Relaxed point defects in In2Te5 (C2/c)

Each is one defect in a periodic cell, named by the atoms that it adds and removes. Nearby atoms may have rearranged, and its site needn't be the most stable one. Unless it was free, the lattice is the bulk crystal's, which may come from another functional.

One interstitial S atom (In36STe90, charge -2), loosely relaxed in r2SCAN+rVV10:
127
Lattice="8.3196 -6.4998 0.0065 8.3196 6.4998 0.0065 1.1111 -6.4998 40.7015" pbc="T T T"
Te 5.139 2.217 0.739
Te 5.262 -2.075 1.115
Te 13.552 0.059 1.144
Te 9.564 0.156 1.467
Te 9.552 4.449 1.48
Te 9.426 -4.216 1.555
In 7.704 2.295 1.71
In 7.821 -1.945 2.167
In 16.106 0.03 2.19
Te 4.531 0.246 3.024
Te 12.847 -2.07 3.054
Te 12.97 2.394 3.171
In 9.613 -4.224 4.453
In 9.644 0.391 4.546
Te 7.451 2.286 4.485
In 9.641 4.184 4.568
Te 7.979 -6.481 5.049
Te 7.998 -1.953 5.033
Te 4.063 -1.846 5.045
Te 12.343 -0.122 5.077
Te 12.24 -4.294 5.215
S 10.097 2.282 6.328
Te 6.034 -4.23 8.269
Te 14.399 -2.104 8.274
Te 6.083 0.109 8.288
In 11.599 2.296 8.277
Te 10.078 -4.181 8.719
Te 1.706 -1.914 8.917
Te 10.007 0.036 8.928
In 11.863 -2.036 9.293
In 3.54 0.178 9.289
Te 6.597 -6.174 10.348
Te 6.665 -1.823 10.404
Te 6.743 2.493 10.393
In 9.844 -4.162 11.589
In 1.68 -2.004 11.74
In 10.005 0.192 11.745
Te 11.679 -2.08 12.208
Te 3.361 0.248 12.208
Te 3.403 -4.16 12.309
Te 7.242 -4.256 12.459
Te 15.655 -2.063 12.48
Te 7.345 0.087 12.495
Te 8.995 -6.498 15.185
Te 8.986 -2.139 15.191
Te 8.913 2.181 15.254
In 3.359 -4.201 15.364
Te 5.123 -1.98 15.426
Te 13.433 0.076 15.427
Te 13.371 -4.199 15.453
In 11.62 -6.371 15.983
In 11.612 -2.03 15.987
Te 8.377 -8.437 17.276
Te 8.387 -4.098 17.273
Te 8.386 0.241 17.298
In 5.143 -6.28 18.292
In 13.507 -4.195 18.317
In 5.143 -2.101 18.293
Te 3.355 -4.191 18.735
Te 11.773 -6.373 18.886
Te 11.772 -2.019 18.885
Te 7.695 -6.469 19.323
Te 7.694 -2.181 19.341
Te 7.728 2.188 19.353
Te 9.996 -8.666 21.64
Te 9.987 -4.329 21.647
Te 9.984 0.003 21.648
Te 5.957 -4.459 22.115
Te 14.273 -2.283 22.121
Te 5.955 -0.118 22.112
In 12.525 -4.454 22.695
In 4.213 -2.298 22.678
In 12.521 -0.118 22.695
Te 9.356 -6.726 23.691
Te 9.35 -2.388 23.699
Te 9.347 1.947 23.695
In 6.13 -4.461 24.991
In 14.45 -2.292 24.997
In 6.129 -0.128 24.99
Te 4.379 -6.62 25.574
Te 12.7 -4.453 25.577
Te 4.379 -2.285 25.567
Te 8.752 -8.656 25.794
Te 8.749 -4.321 25.805
Te 8.751 0.01 25.796
Te 10.58 -6.617 28.362
Te 2.258 -4.449 28.356
Te 10.578 -2.282 28.359
Te 14.532 -6.778 28.811
Te 6.21 -4.612 28.804
Te 14.532 -2.443 28.808
In 8 -6.791 29.255
In 16.318 -4.625 29.264
In 7.999 -2.461 29.253
Te 11.217 -9.092 30.477
Te 11.215 -4.756 30.476
Te 11.217 -0.423 30.475
In 6.111 -8.963 31.702
In 14.434 -6.799 31.711
In 6.115 -4.632 31.705
Te 7.904 -6.785 32.14
Te 16.219 -4.614 32.149
Te 7.905 -2.451 32.139
Te 11.844 -6.619 32.577
Te 3.524 -4.456 32.571
Te 11.842 -2.286 32.578
Te 13.661 -8.606 35.141
Te 5.345 -6.442 35.146
Te 13.665 -4.258 35.154
Te 9.707 -8.718 35.374
Te 9.699 -4.375 35.389
Te 9.695 -0.034 35.371
In 7.955 -10.874 35.992
In 7.962 -6.557 35.977
In 7.954 -2.206 35.972
Te 13.044 -6.631 37.249
Te 4.721 -8.796 37.262
Te 4.721 -4.472 37.262
In 9.877 -8.712 38.278
In 9.854 -4.379 38.286
In 9.864 -0.057 38.272
Te 8.119 -6.555 38.847
Te 8.107 -2.2 38.842
Te 8.125 -10.875 38.864
Te 12.432 -8.619 39.291
Te 4.086 -6.443 39.306
Te 12.412 -4.291 39.3

One interstitial S atom (In36STe90), loosely relaxed in r2SCAN+rVV10:
127
Lattice="8.3196 -6.4998 0.0065 8.3196 6.4998 0.0065 1.1111 -6.4998 40.7015" pbc="T T T"
Te 5.138 2.178 1.052
Te 5.278 -2.12 1.205
Te 13.598 0.022 1.168
Te 9.467 -4.183 1.642
Te 9.475 0.285 1.668
Te 9.487 4.355 1.686
In 7.806 -6.411 2.267
In 7.814 -1.949 2.267
In 7.578 2.329 2.365
Te 12.936 -1.972 3.13
Te 4.519 0.214 3.101
Te 4.809 -4.103 3.373
In 1.832 -1.934 4.443
In 10.127 0.108 4.434
In 9.656 -4.172 4.534
Te 8.14 -6.528 5.144
Te 8.144 -1.829 5.144
Te 7.165 2.344 5.146
Te 12.279 -4.362 5.332
Te 4.419 -2.057 5.395
Te 12.703 -0.039 5.366
S 9.575 2.321 5.567
Te 5.929 -4.266 8.126
Te 14.257 -2.087 8.179
Te 5.948 0.083 8.166
Te 9.912 -4.133 8.55
Te 1.594 -1.945 8.545
Te 9.901 0.169 8.564
In 11.655 2.368 9.023
In 11.683 -1.962 9.094
In 3.369 0.218 9.077
Te 6.547 -6.186 10.249
Te 6.55 -1.85 10.264
Te 6.564 2.485 10.255
In 9.742 -4.133 11.438
In 1.445 -1.961 11.431
In 9.764 0.192 11.443
Te 3.213 -4.141 11.919
Te 11.523 -1.988 11.981
Te 3.203 0.202 11.965
Te 7.16 -4.259 12.346
Te 15.496 -2.08 12.348
Te 7.177 0.069 12.35
Te 8.964 -6.504 15.009
Te 8.963 -2.174 15.01
Te 8.966 2.159 15.004
Te 5.011 -2.063 15.249
Te 13.333 -4.231 15.26
Te 13.331 0.1 15.258
In 11.584 -6.391 15.838
In 3.264 -4.226 15.829
In 11.582 -2.061 15.839
Te 8.371 -8.467 17.094
Te 8.372 -4.134 17.095
Te 8.37 0.201 17.094
In 5.187 -6.386 18.133
In 13.509 -4.22 18.141
In 5.192 -2.051 18.13
Te 11.764 -6.389 18.732
Te 3.446 -4.219 18.722
Te 11.764 -2.056 18.733
Te 7.739 -6.503 19.153
Te 7.742 -2.165 19.153
Te 7.742 2.167 19.153
Te 10.008 -8.671 21.619
Te 10.007 -4.337 21.619
Te 10.007 -0.003 21.619
Te 5.986 -4.445 22.029
Te 14.305 -2.28 22.037
Te 5.987 -0.112 22.03
In 12.561 -4.451 22.632
In 4.243 -2.283 22.624
In 12.562 -0.117 22.63
Te 9.382 -6.71 23.679
Te 9.379 -2.376 23.678
Te 9.38 1.956 23.678
In 6.173 -4.442 24.918
In 14.491 -2.276 24.926
In 6.172 -0.109 24.919
Te 4.427 -6.603 25.507
Te 12.746 -4.438 25.515
Te 4.427 -2.271 25.506
Te 8.783 -8.665 25.771
Te 8.784 -4.331 25.771
Te 8.784 0.001 25.771
Te 10.631 -6.618 28.433
Te 2.312 -4.45 28.423
Te 10.633 -2.287 28.435
Te 14.591 -6.766 28.855
Te 6.27 -4.597 28.85
Te 14.591 -2.432 28.856
In 8.049 -6.775 29.336
In 16.37 -4.609 29.341
In 8.051 -2.443 29.337
Te 11.256 -9.076 30.536
Te 11.256 -4.744 30.538
Te 11.258 -0.409 30.537
In 6.136 -8.949 31.742
In 14.454 -6.782 31.746
In 6.134 -4.616 31.742
Te 7.914 -6.77 32.231
Te 16.234 -4.604 32.236
Te 7.912 -2.437 32.232
Te 11.87 -6.621 32.645
Te 3.548 -4.45 32.637
Te 11.871 -2.282 32.645
Te 13.655 -8.635 35.309
Te 5.338 -6.441 35.293
Te 13.663 -4.288 35.286
Te 9.697 -8.733 35.535
Te 9.706 -4.394 35.538
Te 9.696 -0.065 35.539
In 7.951 -10.902 36.136
In 7.959 -6.563 36.125
In 7.955 -2.237 36.133
Te 4.746 -8.828 37.369
Te 13.064 -6.65 37.38
Te 4.739 -4.493 37.376
In 9.88 -8.735 38.414
In 9.895 -4.403 38.421
In 9.874 -0.072 38.42
Te 8.139 -10.897 39.025
Te 8.147 -6.561 39.016
Te 8.144 -2.243 39.024
Te 4.101 -6.477 39.435
Te 12.452 -4.286 39.432
Te 12.419 -8.594 39.451

One interstitial S atom (In36STe90, charge +2), relaxed in r2SCAN+rVV10:
127
Lattice="8.3196 -6.4998 0.0065 8.3196 6.4998 0.0065 1.1111 -6.4998 40.7015" pbc="T T T"
Te 13.756 0.098 1.003
Te 5.292 -2.059 1.1
Te 5.331 2.336 1.053
Te 9.624 -4.165 1.525
Te 9.622 0.145 1.52
Te 9.734 4.474 1.592
In 7.858 -2.007 2.087
In 7.922 2.343 2.083
In 7.964 -6.375 2.152
Te 13.151 2.216 2.952
Te 4.765 0.463 3.075
Te 13.011 -1.884 3.199
In 9.797 -4.135 4.392
In 9.754 0.135 4.398
In 9.794 4.391 4.465
Te 8.01 -2.027 5.005
Te 7.982 2.279 4.993
Te 8.171 -6.373 5.072
Te 12.454 -4.012 5.151
Te 12.391 0.086 5.249
Te 3.912 -2.887 5.614
S 4.353 -0.491 6.087
Te 5.985 -0.147 7.88
Te 6.096 -4.337 8.268
Te 14.424 -2.043 8.262
Te 10.161 -4.247 8.6
Te 10.003 0.172 8.588
Te 1.77 -1.969 8.704
In 11.792 -1.966 9.111
In 11.807 2.316 9.15
In 3.619 0.134 9.289
Te 6.705 -6.308 10.25
Te 6.688 2.536 10.379
Te 6.737 -2.142 10.681
In 10.004 -4.187 11.493
In 9.855 0.166 11.503
In 1.664 -2.023 11.577
Te 3.366 -4.244 12.04
Te 11.672 -1.974 12
Te 3.403 0.147 12.134
Te 7.398 -4.286 12.458
Te 15.691 -2.138 12.477
Te 7.3 0.032 12.509
Te 8.883 -6.533 14.976
Te 8.939 -2.141 15.102
Te 8.929 2.113 15.071
Te 13.259 -4.267 15.33
Te 4.938 -2.076 15.32
Te 13.298 0.084 15.341
In 11.48 -6.416 15.911
In 3.222 -4.259 15.93
In 11.557 -2.073 15.948
Te 8.328 0.156 17.15
Te 8.259 -8.549 17.199
Te 8.298 -4.139 17.183
In 5.143 -6.41 18.229
In 13.437 -4.258 18.219
In 5.122 -2.075 18.21
Te 11.682 -6.416 18.783
Te 3.391 -4.251 18.8
Te 11.719 -2.076 18.816
Te 7.72 -6.515 19.194
Te 7.685 -2.193 19.226
Te 7.696 2.207 19.199
Te 9.981 -8.652 21.631
Te 9.975 -4.32 21.625
Te 9.973 0.019 21.628
Te 5.95 -4.441 22.047
Te 5.943 -0.086 22.015
Te 14.263 -2.247 22.056
In 12.525 -4.419 22.648
In 4.216 -2.269 22.635
In 12.512 -0.093 22.673
Te 9.357 -6.672 23.69
Te 9.352 -2.341 23.686
Te 9.353 2 23.688
In 6.154 -4.43 24.942
In 14.475 -2.257 24.948
In 6.165 -0.09 24.916
Te 4.409 -6.589 25.533
Te 12.734 -4.426 25.515
Te 4.418 -2.247 25.502
Te 8.776 -8.648 25.765
Te 8.776 -4.318 25.761
Te 8.776 0.014 25.759
Te 10.61 -6.561 28.395
Te 2.293 -4.394 28.387
Te 10.61 -2.229 28.393
Te 6.244 -8.828 28.795
Te 14.564 -6.66 28.8
Te 6.244 -4.493 28.795
In 8.019 -6.67 29.278
In 16.342 -4.503 29.282
In 8.021 -2.336 29.279
Te 11.219 -8.95 30.479
Te 11.218 -4.617 30.477
Te 11.224 -0.286 30.478
In 6.101 -8.837 31.676
In 14.418 -6.669 31.679
In 6.1 -4.504 31.676
Te 7.875 -6.66 32.174
Te 16.194 -4.495 32.178
Te 7.872 -2.327 32.176
Te 11.833 -6.554 32.577
Te 3.514 -4.39 32.572
Te 11.834 -2.222 32.577
Te 13.584 -8.634 35.204
Te 5.264 -6.465 35.196
Te 13.589 -4.295 35.199
Te 9.649 -8.737 35.426
Te 9.646 -4.409 35.44
Te 9.645 -0.081 35.447
In 7.899 -10.911 35.987
In 7.892 -6.582 35.993
In 7.892 -2.251 35.994
Te 4.702 -8.817 37.261
Te 13.027 -6.647 37.262
Te 4.697 -4.488 37.262
In 9.855 -8.736 38.288
In 9.864 -4.426 38.299
In 9.851 -0.055 38.309
Te 8.108 -10.887 38.898
Te 8.108 -6.571 38.909
Te 8.128 -2.24 38.923
Te 12.39 -8.615 39.34
Te 4.075 -6.459 39.343
Te 12.399 -4.288 39.349

One interstitial S atom (In36STe90, charge -1, atomic moments summing to 0.6 μB), relaxed in r2SCAN+rVV10:
127
Lattice="8.3196 -6.4998 0.0065 8.3196 6.4998 0.0065 1.1111 -6.4998 40.7015" pbc="T T T"
Te 5.217 2.101 0.805
Te 5.13 -2.111 1.126
Te 13.427 -0.125 1.148
Te 9.417 4.41 1.416
Te 9.415 -4.255 1.519
Te 9.465 0.067 1.45
In 7.655 2.223 1.999
In 7.702 -2.053 2.117
In 16 0.064 2.104
Te 12.92 2.192 2.946
Te 4.499 0.161 3.246
Te 12.829 -2.245 3.289
In 9.617 4.434 4.293
In 9.631 -4.239 4.408
In 9.684 0.118 4.351
Te 7.873 2.249 4.854
Te 7.895 -6.421 4.985
Te 7.917 -2.055 4.992
Te 3.895 -2.158 5.219
Te 12.298 -0.114 5.18
Te 12.239 -4.38 5.321
S 11.243 2.282 6.351
Te 14.4 -2.067 8.311
Te 6.071 0.051 8.289
Te 6.142 -4.222 8.422
Te 10.088 -4.144 8.699
Te 1.633 -1.889 8.828
Te 9.971 0.115 8.789
In 11.717 2.378 8.848
In 11.835 -1.949 9.236
In 3.512 0.177 9.245
Te 6.676 -1.866 10.429
Te 6.7 2.483 10.438
Te 6.686 -6.174 10.461
In 9.904 -4.128 11.579
In 9.928 0.24 11.639
In 1.614 -1.995 11.669
Te 3.385 -4.142 12.086
Te 11.669 -1.98 12.138
Te 3.351 0.214 12.149
Te 7.325 -4.218 12.518
Te 15.63 -2.098 12.536
Te 7.319 0.124 12.507
Te 9.024 -6.469 15.154
Te 9.027 -2.114 15.156
Te 9.011 2.204 15.167
Te 13.415 -4.205 15.4
Te 5.108 -2.016 15.363
Te 13.425 0.112 15.371
In 3.358 -4.199 15.818
In 11.654 -6.366 15.934
In 11.658 -2.038 15.941
Te 8.439 -8.446 17.233
Te 8.439 -4.096 17.239
Te 8.443 0.238 17.236
In 5.244 -6.341 18.237
In 5.234 -2.031 18.238
In 13.555 -4.19 18.273
Te 11.81 -6.365 18.838
Te 3.479 -4.193 18.77
Te 11.821 -2.013 18.844
Te 7.778 -6.455 19.288
Te 7.766 -2.137 19.299
Te 7.775 2.205 19.302
Te 9.99 -8.624 21.646
Te 9.991 -4.288 21.646
Te 9.991 0.051 21.642
Te 5.957 -4.396 22.079
Te 14.278 -2.231 22.096
Te 5.958 -0.064 22.086
In 12.533 -4.4 22.681
In 4.214 -2.234 22.669
In 12.533 -0.066 22.675
Te 9.343 -6.654 23.692
Te 9.342 -2.318 23.691
Te 9.343 2.015 23.691
In 6.136 -4.39 24.958
In 14.454 -2.222 24.977
In 6.135 -0.059 24.967
Te 4.389 -6.551 25.551
Te 12.71 -4.388 25.562
Te 4.39 -2.222 25.551
Te 8.755 -8.614 25.787
Te 8.754 -4.281 25.782
Te 8.754 0.05 25.785
Te 10.553 -6.589 28.371
Te 2.231 -4.423 28.367
Te 10.553 -2.256 28.371
Te 14.507 -6.717 28.8
Te 6.187 -4.55 28.792
Te 14.507 -2.382 28.8
In 7.969 -6.729 29.262
In 16.287 -4.562 29.274
In 7.969 -2.396 29.262
Te 11.173 -9.037 30.48
Te 11.175 -4.701 30.477
Te 11.177 -0.368 30.479
In 6.072 -8.897 31.688
In 14.39 -6.731 31.695
In 6.075 -4.564 31.687
Te 7.856 -6.721 32.149
Te 7.856 -2.385 32.148
Te 16.172 -4.554 32.16
Te 11.801 -6.599 32.574
Te 3.486 -4.435 32.566
Te 11.802 -2.269 32.573
Te 13.617 -8.66 35.153
Te 5.303 -6.497 35.151
Te 13.608 -4.321 35.164
Te 9.661 -8.786 35.374
Te 9.65 -4.43 35.396
Te 9.649 -0.083 35.381
In 7.899 -10.934 36.001
In 7.922 -6.621 35.976
In 7.912 -2.263 35.98
Te 4.691 -4.531 37.248
Te 13.008 -6.695 37.255
Te 12.999 -2.352 37.256
In 9.845 -8.783 38.264
In 9.813 -4.454 38.284
In 9.83 -0.12 38.267
Te 8.092 -10.94 38.876
Te 8.084 -6.629 38.851
Te 8.076 -2.269 38.859
Te 12.391 -8.685 39.299
Te 4.05 -6.494 39.303
Te 12.369 -4.338 39.301

One interstitial S atom (In36STe90, charge +1, atomic moments summing to 0.6 μB), relaxed in r2SCAN+rVV10:
127
Lattice="8.3196 -6.4998 0.0065 8.3196 6.4998 0.0065 1.1111 -6.4998 40.7015" pbc="T T T"
Te 5.139 2.178 1.073
Te 5.281 -2.118 1.206
Te 13.604 0.008 1.179
Te 9.474 -4.187 1.633
Te 9.486 0.277 1.677
Te 9.499 4.354 1.678
In 7.819 -6.413 2.265
In 7.819 -1.956 2.262
In 7.599 2.324 2.347
Te 12.896 -1.97 3.142
Te 4.535 0.207 3.122
Te 4.824 -4.108 3.357
In 1.84 -1.926 4.432
In 10.118 0.103 4.446
In 9.662 -4.169 4.52
Te 8.151 -6.518 5.141
Te 8.141 -1.843 5.142
Te 7.143 2.371 5.138
Te 3.951 2.121 5.345
Te 4.416 -2.079 5.402
Te 12.699 -0.037 5.376
S 9.549 2.329 5.565
Te 5.928 -4.26 8.129
Te 14.27 -2.079 8.174
Te 5.949 0.08 8.156
Te 1.597 -1.944 8.544
Te 9.921 -4.133 8.55
Te 9.906 0.166 8.561
In 11.651 2.366 9.026
In 11.69 -1.963 9.094
In 3.373 0.217 9.08
Te 6.557 -6.183 10.242
Te 6.551 -1.853 10.261
Te 6.572 2.48 10.255
In 9.749 -4.134 11.438
In 1.446 -1.959 11.429
In 9.767 0.192 11.442
Te 3.209 -4.139 11.92
Te 11.525 -1.987 11.977
Te 3.205 0.201 11.965
Te 7.159 -4.256 12.339
Te 15.496 -2.08 12.345
Te 7.173 0.075 12.343
Te 8.964 -6.506 15.009
Te 8.96 -2.178 15.001
Te 8.963 2.159 15.004
Te 13.327 -4.23 15.265
Te 5.006 -2.065 15.254
Te 13.325 0.1 15.262
In 11.582 -6.392 15.844
In 3.261 -4.227 15.833
In 11.578 -2.061 15.845
Te 8.371 -8.47 17.093
Te 8.362 -4.137 17.097
Te 8.369 0.2 17.098
In 5.182 -6.385 18.136
In 13.502 -4.218 18.146
In 5.185 -2.052 18.135
Te 11.762 -6.389 18.736
Te 3.441 -4.221 18.726
Te 11.76 -2.054 18.737
Te 7.739 -6.5 19.148
Te 7.739 -2.166 19.151
Te 7.739 2.166 19.152
Te 10.007 -8.671 21.621
Te 10.008 -4.337 21.62
Te 10.01 -0.003 21.621
Te 5.986 -4.445 22.028
Te 14.307 -2.28 22.034
Te 5.987 -0.113 22.028
In 12.564 -4.451 22.63
In 4.244 -2.283 22.624
In 12.566 -0.117 22.633
Te 9.383 -6.707 23.679
Te 9.382 -2.375 23.678
Te 9.38 1.958 23.679
In 6.174 -4.442 24.918
In 14.495 -2.277 24.925
In 6.174 -0.111 24.917
Te 4.432 -6.605 25.505
Te 12.751 -4.438 25.509
Te 4.43 -2.272 25.504
Te 8.787 -8.664 25.771
Te 8.787 -4.331 25.77
Te 8.786 0 25.771
Te 10.632 -6.614 28.433
Te 2.312 -4.447 28.423
Te 10.632 -2.284 28.435
Te 6.275 -4.596 28.848
Te 14.595 -6.763 28.851
Te 14.593 -2.43 28.853
In 8.049 -6.773 29.339
In 16.369 -4.606 29.343
In 8.049 -2.44 29.341
Te 11.252 -9.068 30.535
Te 11.257 -4.736 30.538
Te 11.256 -0.401 30.537
In 6.137 -8.949 31.737
In 14.455 -6.781 31.741
In 6.135 -4.614 31.739
Te 7.911 -6.77 32.234
Te 16.232 -4.604 32.237
Te 7.911 -2.436 32.234
Te 11.87 -6.623 32.641
Te 3.548 -4.45 32.633
Te 11.87 -2.282 32.641
Te 13.649 -8.637 35.311
Te 5.334 -6.443 35.294
Te 13.657 -4.29 35.287
Te 9.693 -8.732 35.542
Te 9.704 -4.396 35.537
Te 9.691 -0.066 35.543
In 7.948 -10.901 36.134
In 7.956 -6.562 36.124
In 7.952 -2.239 36.128
Te 4.748 -8.828 37.368
Te 13.065 -6.647 37.382
Te 4.742 -4.489 37.375
In 9.874 -8.733 38.419
In 9.895 -4.402 38.415
In 9.873 -0.071 38.42
Te 8.137 -10.899 39.027
Te 8.146 -6.555 39.02
Te 8.146 -2.245 39.022
Te 4.102 -6.477 39.436
Te 12.448 -4.286 39.433
Te 12.416 -8.594 39.452
